Relaxed structures: amorphous Co66B24C10

A learned potential made each cell by melting and quenching, and DFT then relaxed it at 0 K.

A cell of the glass, with its volume free (24 B, 10 C and 66 Co atoms), relaxed in r2SCAN:
100
Lattice="9.6116 0 0 0 9.6116 0 0 0 9.6116" pbc="T T T"
Co 8.075 2.507 0.011
Co 5.971 0.889 0.088
C 2.826 3.904 0.144
C 0.12 5.903 0.432
B 1.915 0.4 0.515
Co 9.561 0.613 0.647
Co 9.146 7.66 0.776
Co 2.181 2.386 0.912
C 2.777 7.401 0.922
B 7.71 9.285 0.884
C 4.741 9.451 1.019
B 0.258 2.482 1.103
C 6.658 2.013 1.37
B 8.816 3.82 1.403
Co 5.37 5.83 1.386
Co 1.533 6.058 1.638
Co 6.825 3.889 1.656
Co 7.02 7.451 1.847
Co 3.351 4.344 1.947
Co 1.498 8.565 1.875
Co 3.323 0.599 1.965
B 3.493 6.382 1.984
Co 8.854 5.646 2.152
Co 4.959 2.381 2.273
Co 4.459 8.098 2.308
Co 6.264 0.282 2.393
Co 8.306 2.064 2.442
Co 0.769 3.616 2.718
Co 8.624 9.317 2.677
B 2.83 2.534 2.843
B 5.326 4.339 2.868
Co 1.119 1.168 3.022
B 8.738 7.401 3.01
B 0.79 6.853 3.207
B 8.439 4.064 3.402
B 5.787 7.434 3.537
B 2.49 9.305 3.623
Co 6.87 5.578 3.741
Co 4.41 5.915 3.742
Co 2.6 7.378 3.678
B 5.543 1.436 3.951
Co 1.975 5.167 4.009
Co 6.717 3.103 4.075
C 9.292 0.625 4.258
Co 3.594 1.235 4.272
Co 4.254 3.497 4.308
Co 7.48 7.881 4.425
Co 0.507 8.481 4.399
Co 9.252 6.019 4.54
Co 7.383 0.788 4.62
C 0.34 4.236 4.588
Co 5.374 9.157 4.714
Co 9.214 2.466 4.762
Co 2.034 2.98 4.849
C 3.516 6.886 5.284
Co 1.486 0.828 5.495
C 7.519 6.286 5.536
Co 3.172 8.781 5.555
Co 5.468 6.907 5.708
Co 8.096 4.383 5.786
Co 5.744 4.507 5.76
Co 5.55 1.954 5.95
Co 1.61 6.821 5.912
B 7.545 2.402 6.022
Co 3.431 5.067 5.967
Co 9.051 0.291 6.247
Co 9.031 7.458 6.416
Co 0.843 4.454 6.457
Co 7.008 8.576 6.614
Co 3.32 1.584 6.761
B 1.458 2.512 6.811
B 1.149 8.648 6.931
B 4.582 3.342 7.184
Co 9.101 2.62 7.346
Co 3.521 7.207 7.334
Co 4.941 9.329 7.321
Co 7.17 6.057 7.386
B 2.163 5.593 7.486
B 2.85 9.267 7.478
Co 7.199 1.061 7.626
B 8.771 4.571 7.725
Co 6.687 3.522 7.779
B 5.527 7.303 7.769
Co 2.733 3.681 7.917
B 5.152 1.763 7.994
Co 4.881 5.276 8.023
Co 1.261 0.924 8.092
Co 0.379 6.292 8.213
Co 9.041 8.813 8.34
C 8.952 1.154 8.505
Co 1.968 8.267 9.007
Co 6.858 8.308 8.989
Co 3.629 0.651 9.134
Co 2.905 5.777 9.33
B 6.249 6.425 9.251
Co 4.672 3.21 9.432
Co 0.758 4.173 9.515
B 6.128 4.639 9.494
Co 8.047 5.153 9.483
Co 4.465 7.822 9.486

A cell of the glass, with its volume free (24 B, 10 C and 66 Co atoms), relaxed in r2SCAN:
100
Lattice="9.6495 0 0 0 9.6495 0 0 0 9.6495" pbc="T T T"
C 5.423 3.292 0.221
B 4.094 6.095 0.247
B 1.788 2.798 0.3
C 8.628 4.23 0.356
Co 6.713 5.973 0.401
B 3.259 7.826 0.353
Co 9.197 6.068 0.453
Co 7.318 0.5 0.648
Co 3.821 2.363 0.652
B 6.216 8.43 0.672
Co 4.418 9.502 0.675
Co 9.326 2.241 0.805
Co 9.55 9.499 1.343
Co 4.873 4.602 1.4
C 0.109 7.618 1.432
Co 0.846 4.24 1.513
Co 1.822 6.588 1.491
Co 4.886 7.222 1.735
Co 6.099 2.268 1.799
Co 2.289 9.013 1.78
B 2.854 3.765 1.87
Co 7.832 7.615 1.941
Co 7.758 4.37 2.021
B 3.674 0.96 2.071
Co 1.843 1.914 2.145
B 6.278 5.795 2.433
C 0.148 1.286 2.538
Co 5.932 9.388 2.575
Co 8.012 0.943 2.976
C 7.359 2.866 3.211
Co 0.031 5.639 3.184
C 1.93 5.842 3.241
Co 3.922 2.664 3.256
Co 0.537 7.987 3.259
Co 9.274 2.939 3.446
Co 3.699 5.135 3.425
C 4.615 8.348 3.407
Co 2.952 7.469 3.623
Co 1.795 3.949 3.671
Co 5.962 4.179 3.709
Co 3.502 0.222 3.91
Co 7.592 5.99 4.037
Co 5.319 6.714 4.029
Co 5.94 1.66 4.093
Co 0.82 0.805 4.284
Co 7.994 8.364 4.313
C 1.916 8.888 4.394
B 7.214 0.398 4.8
C 1.011 2.728 4.791
C 4.319 1.608 4.934
B 9.307 6.793 4.87
Co 5.538 8.945 5.09
Co 7.539 3.003 5.209
B 4.854 5.048 5.153
Co 1.61 5.998 5.186
B 3.616 6.358 5.245
B 6.598 7.267 5.317
B 9.398 2.24 5.541
Co 2.7 2.357 5.477
Co 9.01 4.869 5.564
Co 0.597 8.303 5.68
Co 5.082 3.134 5.913
Co 3.018 8.153 5.944
Co 8.768 0.382 6.087
Co 6.643 5.069 6.124
Co 6.573 1.249 6.518
Co 1.054 3.682 6.506
Co 3.369 4.715 6.464
Co 5.064 6.747 6.542
Co 8.054 7.153 6.56
Co 4.136 0.856 6.665
Co 1.5 0.72 7.016
B 4.781 8.617 7.032
B 6.787 3.325 7.243
Co 8.694 2.573 7.368
Co 0.493 6.337 7.431
B 1.603 8.16 7.374
B 9.385 8.464 7.569
B 7.669 9.383 7.625
B 1.961 4.884 7.822
B 6.648 6.418 7.932
Co 2.765 2.69 7.972
Co 8.08 4.991 8
Co 5.239 2.393 8.242
Co 2.965 6.562 8.178
Co 3.228 8.904 8.263
Co 5.818 0.022 8.418
B 7.327 1.411 8.404
B 0.797 2.079 8.43
Co 5.227 4.895 8.416
Co 9.225 0.5 8.67
B 3.881 1.042 8.735
Co 0.475 4.006 8.835
Co 5.18 7.434 8.874
Co 7.763 7.9 8.959
B 1.36 5.867 9.24
Co 1.035 8.029 9.315
Co 7.215 3.153 9.399
Co 1.957 0.795 9.55
Co 2.845 4.579 9.642

A cell of the glass, with its volume free (24 B, 10 C and 66 Co atoms), relaxed in r2SCAN:
100
Lattice="9.6444 0 0 0 9.6444 0 0 0 9.6444" pbc="T T T"
Co 3.547 8.923 0.346
Co 7.273 1.003 0.361
Co 5.426 7.309 0.578
C 8.6 4.496 0.717
Co 5.317 3.564 0.766
Co 9.433 6.247 0.805
Co 2.511 1.228 1.089
Co 1.979 5.01 1.224
Co 7.105 5.487 1.169
Co 5.058 0.939 1.29
B 5.064 5.492 1.338
Co 0.091 1.664 1.44
Co 9.019 8.938 1.506
B 3.83 2.605 1.715
Co 7.536 3.144 1.666
B 1.373 6.746 1.917
Co 3.412 6.837 1.948
B 7.898 7.167 1.852
Co 1.791 8.724 1.986
B 4.607 8.562 2.095
Co 6.638 8.701 2.067
Co 1.984 3.095 2.444
Co 9.53 4.321 2.491
C 1.449 0.818 2.619
B 6.075 4.446 2.592
Co 3.923 4.499 2.634
Co 7.465 1.037 2.811
C 8.792 2.513 2.887
Co 5.555 6.652 2.98
Co 5.361 2.495 3.127
B 5.231 0.306 3.186
Co 9.497 7.092 3.161
Co 3.191 1.246 3.547
B 1.958 7.405 3.538
B 8.391 8.915 3.501
Co 1.758 5.387 3.598
B 7.341 7.436 3.627
Co 7.624 5.491 3.744
Co 0.575 1.859 3.906
Co 3.689 8.398 3.877
Co 7.536 3.048 4.15
Co 0.781 9.131 4.201
B 9.52 5.522 4.379
Co 5.46 4.621 4.536
Co 6.351 8.985 4.543
B 6.445 1.413 4.578
Co 3.06 3.579 4.648
Co 3.721 6.192 4.801
B 4.833 0.704 4.996
Co 8.347 0.645 5.067
C 3.396 0.013 5.209
C 1.692 2.406 5.375
Co 0.658 3.964 5.414
C 7.208 4.438 5.354
Co 1.131 6.89 5.426
Co 8.435 7.833 5.371
Co 6.242 6.728 5.458
Co 5.214 2.659 5.668
B 2.208 5.178 5.728
Co 3.222 1.644 6.15
Co 8.522 5.464 6.153
B 0.277 8.79 6.164
Co 0.62 1.159 6.305
C 4.799 5.894 6.404
Co 4.669 8.625 6.353
Co 2.192 8.938 6.405
Co 6.427 0.842 6.644
Co 7.935 2.999 6.56
B 6.675 8.427 6.716
C 8.398 1.282 6.848
Co 3.676 4.353 6.973
Co 6.171 4.654 6.982
Co 3.205 6.757 7.104
B 7.788 7.138 7.238
B 6.136 2.703 7.484
Co 1.611 2.921 7.462
B 9.343 3.995 7.461
Co 1.235 5.297 7.493
Co 8.364 9.238 7.551
Co 0.241 7.388 7.691
Co 5.766 6.834 7.838
B 2.674 8.435 8.202
Co 2.702 0.91 8.293
Co 9.13 1.718 8.537
B 5.031 3.762 8.46
Co 8.113 5.624 8.512
Co 4.876 1.699 8.627
B 4.126 7.566 8.71
Co 5.756 9.179 8.712
Co 7.393 3.44 8.972
C 2.168 4.924 9.016
B 6.048 5.247 9.121
Co 4.016 5.496 9.235
Co 0.958 9.249 9.17
B 1.322 1.987 9.331
Co 3.024 3.238 9.413
Co 0.411 3.862 9.399
Co 7.69 7.804 9.439
C 8.718 9.579 9.39
Co 1.998 6.96 9.455

A cell of the glass, with its volume free (24 B, 10 C and 66 Co atoms), relaxed in r2SCAN:
100
Lattice="9.6549 0 0 0 9.6549 0 0 0 9.6549" pbc="T T T"
Co 2.981 2.719 0.086
C 2.891 4.597 0.242
Co 8.21 3.564 0.27
B 8.458 1.596 0.476
B 2.482 6.097 0.529
Co 3.545 7.895 0.591
Co 7.381 8.587 0.557
B 4.89 2.554 0.698
C 2.142 1.308 0.787
Co 9.255 5.86 0.808
B 9.433 8.139 0.968
Co 3.972 0.582 1.115
Co 6.483 1.424 1.061
Co 6.152 4.131 1.068
Co 0.503 2.226 1.23
Co 6.015 6.764 1.431
Co 1.34 9.454 1.409
B 9.49 4.067 1.713
Co 1.743 4.609 1.814
Co 4.048 3.803 2.038
Co 1.354 7.129 2.043
Co 8.626 0.37 2.051
Co 3.705 6.216 2.284
B 4.717 1.866 2.423
B 4.569 8.165 2.425
B 2.864 8.61 2.392
Co 8.303 7.376 2.644
Co 2.398 1.768 2.711
Co 7.83 4.857 2.681
B 5.603 5.059 2.811
B 0.075 5.574 2.805
Co 6.319 9.115 2.78
C 7.071 1.197 2.917
B 0.427 1.307 3.061
Co 6.354 2.99 3.206
B 2.586 3.765 3.425
Co 0.416 3.507 3.595
Co 4.03 0.11 3.674
Co 5.606 6.941 3.73
Co 1.238 9.017 3.716
B 0.326 7.121 3.758
B 5.748 1.228 4.024
Co 1.765 5.585 3.997
Co 8.363 1.796 4.128
C 7.129 8.095 4.088
Co 4.134 2.556 4.184
Co 3.191 7.529 4.178
Co 4.124 4.961 4.274
B 8.029 3.744 4.426
Co 1.082 1.481 4.944
Co 6.421 4.865 4.881
Co 8.975 5.691 4.881
Co 8.799 8.314 4.977
Co 6.772 9.653 5.251
C 2.922 1.664 5.364
Co 2.345 3.561 5.434
C 4.943 6.279 5.428
Co 1.26 7.328 5.528
C 0.648 9.404 5.491
B 1.015 4.942 5.716
Co 6.839 7.137 5.713
Co 4.688 1.09 5.948
Co 4.666 8.193 5.882
Co 6.887 2.564 6.011
Co 9.363 3.326 5.96
Co 2.56 9.464 5.983
Co 3.036 5.943 6.188
Co 4.773 3.592 6.253
Co 8.753 0.977 6.428
B 8.631 7.119 6.628
Co 7.719 5.114 6.927
B 6.264 0.775 7.045
B 1.321 3.862 7.229
Co 0.468 8.691 7.227
Co 2.38 1.991 7.26
Co 0.515 5.853 7.326
Co 5.286 5.87 7.27
C 1.761 7.214 7.41
B 3.986 9.622 7.448
B 7.036 6.923 7.642
Co 7.485 8.917 7.598
B 8.057 3.313 7.665
C 0.855 0.78 7.878
Co 3.286 4.255 7.907
Co 3.466 7.695 7.856
Co 0.108 2.41 8.277
Co 4.762 1.648 8.438
Co 7.362 1.597 8.43
Co 6.017 3.705 8.362
B 8.859 4.869 8.565
Co 8.704 7.292 8.726
Co 2.359 0.167 8.833
Co 5.663 7.685 8.881
C 4.434 9.245 8.96
B 6.014 0.073 9.095
Co 9.365 0.084 9.247
Co 1.041 4.344 9.213
Co 7.007 5.689 9.23
Co 1.327 7.489 9.27
Co 4.514 5.586 9.579
